Relaxed structures: amorphous Hf50Zr42Ge8 oxide

A learned potential made each cell by melting and quenching, and DFT then relaxed it at 0 K.

A cell of the glass, with its volume free (Ge3Hf17O68Zr14), relaxed in r2SCAN+rVV10:
102
Lattice="10.8136 0 0 0 10.8136 0 0 0 10.8136" pbc="T T T"
Zr 2.976 2.844 0.071
O 7.072 4.93 0.211
O 9.715 0.165 0.265
Zr 5.779 8.223 0.304
O 1.556 1.433 0.428
O 3.742 8.818 0.355
O 5.845 10.275 0.398
O 1.258 3.958 0.702
O 9.711 4.239 0.682
Hf 8.726 5.978 0.747
O 10.071 7.634 0.681
Hf 7.643 0.419 0.767
Zr 10.428 2.308 0.945
O 4.794 3.471 1.085
O 3.639 0.458 1.39
O 2.524 6.159 1.387
O 8.623 1.922 1.735
Zr 10.221 9.295 1.737
O 1.185 10.153 1.661
O 8.242 9.669 2.196
O 5.767 8.367 2.323
O 6.402 0.985 2.414
O 2.828 2.885 2.398
Hf 1.924 4.768 2.588
Hf 4.974 10.304 2.574
Hf 2.194 0.829 2.743
O 8.266 6.56 2.669
O 0.434 1.959 2.768
O 0.164 5.617 3.027
O 6.751 3.682 3.222
Zr 4.716 3.213 3.31
O 3.169 9.636 3.358
O 3.729 5.021 3.633
O 10.701 8.499 3.595
Zr 7.81 1.845 3.682
O 4.221 1.288 3.921
Zr 7.121 8.331 3.851
Zr 7.994 5.049 4.095
O 9.246 3.295 4.166
Ge 10.749 6.843 4.229
O 9.37 0.6 4.434
O 5.965 9.874 4.382
O 1.518 0.5 4.644
O 6.396 6.517 4.567
Hf 0.083 2.166 4.748
O 1.402 3.607 4.921
Zr 2.109 9.06 4.904
O 1.43 7.04 5.143
O 9.425 6.264 5.204
O 6.769 1.718 5.342
O 5.045 3.698 5.429
Hf 4.559 5.779 5.407
O 3.863 7.642 5.692
O 8.258 8.962 5.656
Ge 9.469 10.248 5.74
Zr 5.016 0.898 5.884
O 7.842 4.494 6.018
O 3.558 10.216 5.985
O 0.279 9.778 6.097
O 2.889 5.145 6.605
O 0.471 1.781 6.778
O 3.146 1.805 6.796
Hf 1.901 3.418 6.967
Zr 1.864 0.206 7.108
O 2.11 8.787 7.136
O 8.84 0.215 7.205
Zr 6.301 3.711 7.162
O 5.564 5.688 7.186
O 5.877 10.199 7.236
Zr 9.149 5.632 7.287
Hf 1.849 6.753 7.281
Hf 4.258 8.756 7.441
O 10.678 7.149 7.491
O 0.122 4.478 7.559
O 5.659 1.852 7.71
O 7.859 7.139 7.804
Zr 7.664 9.159 7.903
O 7.72 4.587 8.429
O 3.478 7.187 8.466
O 3.653 10.2 8.75
O 5.871 8.338 8.842
O 9.519 9.225 8.897
O 1.006 0.129 8.959
Hf 9.844 0.512 8.995
O 2.082 3.484 9.073
Hf 6.384 6.097 9.07
Hf 5.52 0.503 9.169
O 5.345 4.132 9.185
O 1.378 6.156 9.392
O 7.583 10.708 9.432
Hf 10.634 7.709 9.46
O 10.186 2.428 9.628
O 9.635 5.893 9.558
Hf 0.246 4.369 9.682
O 3.909 1.426 9.922
O 1.457 8.63 10.175
O 6.688 1.943 10.428
O 4.893 6.492 10.547
Hf 2.918 7.09 10.505
O 7.501 7.324 10.553
Hf 2.485 10.435 10.575
Ge 6.076 3.556 10.695

A cell of the glass, with its volume free (Ge3Hf16O66Zr14), relaxed in r2SCAN+rVV10:
99
Lattice="10.6511 0 0 0 10.6511 0 0 0 10.6511" pbc="T T T"
O 7.562 8.973 0.121
Zr 1.039 0.441 0.225
Zr 1.34 5.462 0.51
O 9.82 10.08 0.48
O 10.371 3.967 0.572
O 2.913 10.554 0.906
O 9.475 7.295 1.025
O 7.727 1.585 1.078
O 3.09 4.411 1.059
O 5.575 10.366 1.149
O 4.411 7.701 1.261
Zr 7.993 10.319 1.446
O 1.727 7.325 1.495
Hf 7.945 6.071 1.555
O 5.804 5.095 1.7
Hf 6.607 3.036 1.763
O 0.297 1.39 1.893
O 4.529 2.065 1.894
Hf 2.911 8.921 2.065
O 8.189 4.202 2.355
O 0.438 5.389 2.448
Zr 10.16 3.475 2.491
O 6.762 7.509 2.456
O 0.972 9.489 2.488
Zr 0.082 7.516 2.739
Zr 3.099 3.361 2.8
Hf 4.961 6.571 2.967
Ge 10.578 0.181 3.208
Hf 5.164 0.546 3.187
O 9.319 9.416 3.225
O 8.937 6.635 3.427
O 6.961 10.137 3.377
O 3.327 10.462 3.42
O 1.285 3.109 3.547
O 6.537 2.083 3.583
O 9.286 1.544 3.732
O 3.842 4.979 3.79
O 3.599 7.83 3.76
Zr 7.743 8.163 4.2
O 3.84 2.425 4.461
O 0.868 0.66 4.601
O 0.768 7.361 4.64
O 6.144 6.711 4.737
O 9.826 4.082 4.753
Hf 7.552 0.884 5.005
O 5.123 0.212 5.19
Zr 2.863 0.651 5.312
Hf 10.648 2.369 5.415
Zr 10.293 5.861 5.605
Zr 2.677 7.627 5.638
Hf 3.454 4.072 5.794
O 8.837 7.395 5.833
O 7.379 9.584 5.85
O 1.787 5.411 5.917
O 2.088 9.523 5.876
O 1.953 2.493 6.072
O 9.239 1.015 6.174
O 5.572 4.123 6.154
Ge 5.723 5.872 6.274
O 4 6.144 6.407
O 6.696 1.596 6.657
O 4.174 8.801 6.919
O 3.474 0.763 7.305
Zr 5.344 10.44 7.273
O 10.488 2.801 7.435
O 6.694 6.727 7.424
Hf 8.018 8.389 7.424
O 10.447 5.451 7.515
O 1.813 7.65 7.557
O 1.024 0.459 7.765
O 3.146 3.925 7.781
O 8.071 4.451 7.957
Zr 2.441 9.551 8.048
Hf 9.694 0.859 8.139
Hf 1.817 5.697 8.105
Hf 1.817 2.391 8.235
Zr 6.556 2.889 8.22
O 9.404 9.514 8.333
O 6.489 9.196 8.45
O 5.711 4.769 8.721
O 5.579 1.197 8.896
O 8.599 7.142 8.937
O 8.337 2.18 8.957
Ge 7.32 5.797 8.959
Hf 9.706 3.845 9.186
O 1.162 4.122 9.287
O 4.135 9.801 9.416
O 0.085 1.811 9.672
O 3.113 5.99 9.715
O 0.538 6.605 9.721
O 1.183 9.327 9.759
O 2.658 1.715 9.937
Hf 10.02 8.282 9.97
O 6.184 6.667 10.231
O 8.142 4.97 10.405
Hf 4.72 5.076 10.449
Zr 5.636 8.685 10.36
Hf 4.439 1.093 10.565
O 5.527 3.081 10.566

A cell of the glass, with its volume free (Ge3Hf17O68Zr14), relaxed in r2SCAN+rVV10:
102
Lattice="10.8488 0 0 0 10.8488 0 0 0 10.8488" pbc="T T T"
Ge 9.837 0.18 0.033
O 0.784 6.944 0.014
O 5.934 9.396 0.17
Hf 3.709 9.518 0.185
O 1.783 1.978 0.65
O 8.16 7.833 0.646
Zr 8.001 5.531 0.899
O 5.954 6.483 0.888
Hf 10.341 8.238 0.99
O 9.607 1.746 1.074
O 6.186 1.136 1.227
O 6.576 3.991 1.188
O 10.703 10.237 1.38
O 3.979 3.006 1.502
Zr 0.906 5.461 1.59
Zr 4.664 5.081 1.805
O 9.91 6.342 1.863
Zr 6.218 8.264 1.882
O 3.483 0.292 1.983
O 0.104 3.667 2
O 4.179 8.711 2.003
Ge 2.51 1.835 2.256
O 2.754 5.876 2.296
Zr 6.398 2.526 2.532
O 1.335 8.342 2.489
O 7.739 5.558 2.885
O 9.645 8.602 3.033
O 1.006 1.041 3.114
Hf 10.104 2.181 3.112
O 4.96 6.704 3.232
O 6.203 10.011 3.181
Hf 3.026 7.66 3.369
Hf 0.353 9.972 3.44
Ge 4.56 10.699 3.389
O 5.398 4.134 3.546
O 8.097 2.588 3.614
O 7.313 7.785 3.642
O 2.621 2.854 3.676
O 9.443 0.204 3.897
O 5.009 1.49 3.93
Hf 9.333 6.627 3.87
O 0.342 5.943 4.202
Zr 8.056 9.559 4.326
O 3.442 9.699 4.334
Hf 6.379 5.919 4.537
O 10.295 3.42 4.717
Zr 4.099 3.215 4.948
O 8.234 5.413 5.218
O 2.985 4.914 5.302
O 2.745 7.468 5.332
O 0.717 9.454 5.301
O 9.067 8.089 5.451
Zr 8.511 3.376 5.611
O 5.502 4.627 5.918
Hf 1.005 5.003 5.947
O 5.623 7.295 5.906
O 6.965 10.062 5.937
O 6.907 2.168 6.181
Hf 2.422 9.309 6.361
O 1.307 3.138 6.464
Hf 3.905 6.145 6.638
O 9.466 1.71 6.731
O 4.336 2.418 6.807
O 4.205 10.37 6.881
O 10.354 5.94 7.029
O 1.808 0.33 7.24
Hf 10.031 8.089 7.198
Hf 5.611 8.932 7.156
Zr 7.827 0.627 7.296
O 7.908 4.201 7.472
O 3.745 8.022 7.644
Zr 0.451 1.885 7.679
Hf 6.003 3.397 7.728
O 2.157 5.863 7.651
O 1.096 8.411 7.716
O 8.949 9.721 7.789
Hf 3.525 1.073 8.061
O 4.911 5.163 8.207
O 6.522 10.286 8.515
O 10.514 3.568 8.713
Zr 9.172 5.158 8.681
O 6.405 7.795 8.65
O 7.213 1.941 8.754
O 9.069 7.268 8.774
O 2.168 2.312 8.938
O 4.864 2.503 9.322
Zr 2.067 7.457 9.28
O 10.613 1.162 9.634
Hf 7.935 8.921 9.593
Hf 5.478 6.328 9.703
O 4.182 0.167 9.78
O 7.301 5.427 9.751
Zr 6.173 0.805 10.157
O 3.902 7.626 10.218
O 1.996 9.267 10.159
O 9.941 9.268 10.156
Zr 3.209 3.244 10.438
O 8.103 10.819 10.487
Hf 10.84 2.987 10.716
O 9.523 4.613 10.742
O 4.139 5.024 10.692
O 1.521 4.43 10.775

A cell of the glass, with its volume free (Ge3Hf16O66Zr14), relaxed in r2SCAN+rVV10:
99
Lattice="10.6919 0 0 0 10.6919 0 0 0 10.6919" pbc="T T T"
O 9.136 0.472 0.145
O 5.833 5.056 0.065
O 10.64 5.872 0.086
O 1.162 9.932 0.104
Zr 4.239 3.786 0.233
Zr 0.346 1.25 0.445
O 3.021 5.466 0.376
O 2.736 7.914 0.698
O 0.978 3.475 0.78
Hf 0.58 7.961 0.813
Zr 9.224 4.057 0.925
O 7.481 2.757 1.138
Zr 6.421 6.573 1.403
O 4.47 2.429 1.7
O 7.577 9.829 1.741
O 3.782 10.366 1.766
O 9.898 2.22 1.928
Hf 8.148 1.061 2.062
O 7.649 5.057 2.117
O 10.145 8.824 2.137
O 1.736 1.494 2.193
O 4.944 5.006 2.198
Hf 3.335 6.424 2.202
O 4.942 7.65 2.286
Ge 3.455 1.173 2.522
Hf 6.253 3.426 2.691
O 10.103 4.779 2.68
O 1.399 6.983 2.684
Zr 0.897 3.371 2.93
O 2.664 4.377 3.122
O 6.465 1.393 3.271
O 7.321 7.229 3.345
Hf 8.668 9.013 3.413
O 9.191 0.431 3.623
Zr 8.641 5.49 3.914
O 7.786 3.522 4.051
O 3.808 1.38 4.194
O 3.988 6.33 4.246
O 9.685 7.255 4.195
Ge 0.735 6.997 4.346
O 5.33 3.728 4.534
Ge 3.799 4.578 4.504
Zr 5.487 7.877 4.521
O 4.244 9.458 4.494
O 0.332 2.634 4.689
O 6.882 9.601 4.694
Zr 5.489 0.459 4.937
O 0.625 5.358 4.961
O 9.577 9.464 5.239
O 1.603 8.136 5.273
Zr 10.269 0.724 5.415
O 2.898 4.335 5.936
O 8.764 4.848 5.858
O 1.497 0.437 5.972
Zr 7.182 3.355 6.059
O 6.809 7.466 6.075
Hf 2.998 9.247 6.151
Hf 10.621 4.048 6.319
O 6.446 1.498 6.437
O 9.36 2.231 6.499
O 4.309 7.748 6.462
Zr 8.32 8.799 6.662
O 4.536 10.487 6.904
O 5.776 4.431 6.995
O 3.861 2.161 7.31
O 9.472 10.524 7.52
O 9.821 7.936 7.595
O 1.109 2.999 7.659
Zr 3.755 4.137 7.712
Hf 2.16 1.211 7.79
Hf 5.725 7.558 7.93
O 1.997 9.67 7.904
O 7.869 3.29 8.086
O 10.323 5.073 8.106
O 7.027 9.122 8.237
O 7.458 6.454 8.284
Hf 5.332 0.999 8.448
O 2.198 5.432 8.364
Hf 9.027 1.665 8.526
O 4.706 5.871 8.69
Hf 0.207 9.447 8.773
O 7.334 0.832 9.042
O 0.455 0.896 9.032
Zr 6.689 4.666 8.961
Zr 9.397 6.563 9.14
O 4.224 8.366 9.185
O 5.315 2.985 9.302
O 3.385 0.671 9.385
O 1.085 7.662 9.395
O 2.805 3.292 9.547
Hf 0.962 4.205 9.516
Hf 2.955 6.843 9.533
O 9.939 2.905 9.924
O 9.498 8.507 10.142
O 8.301 5.116 10.19
O 5.545 10.4 10.232
Hf 7.5 9.708 10.31
O 6.835 7.81 10.634
Hf 3.63 9.792 10.589
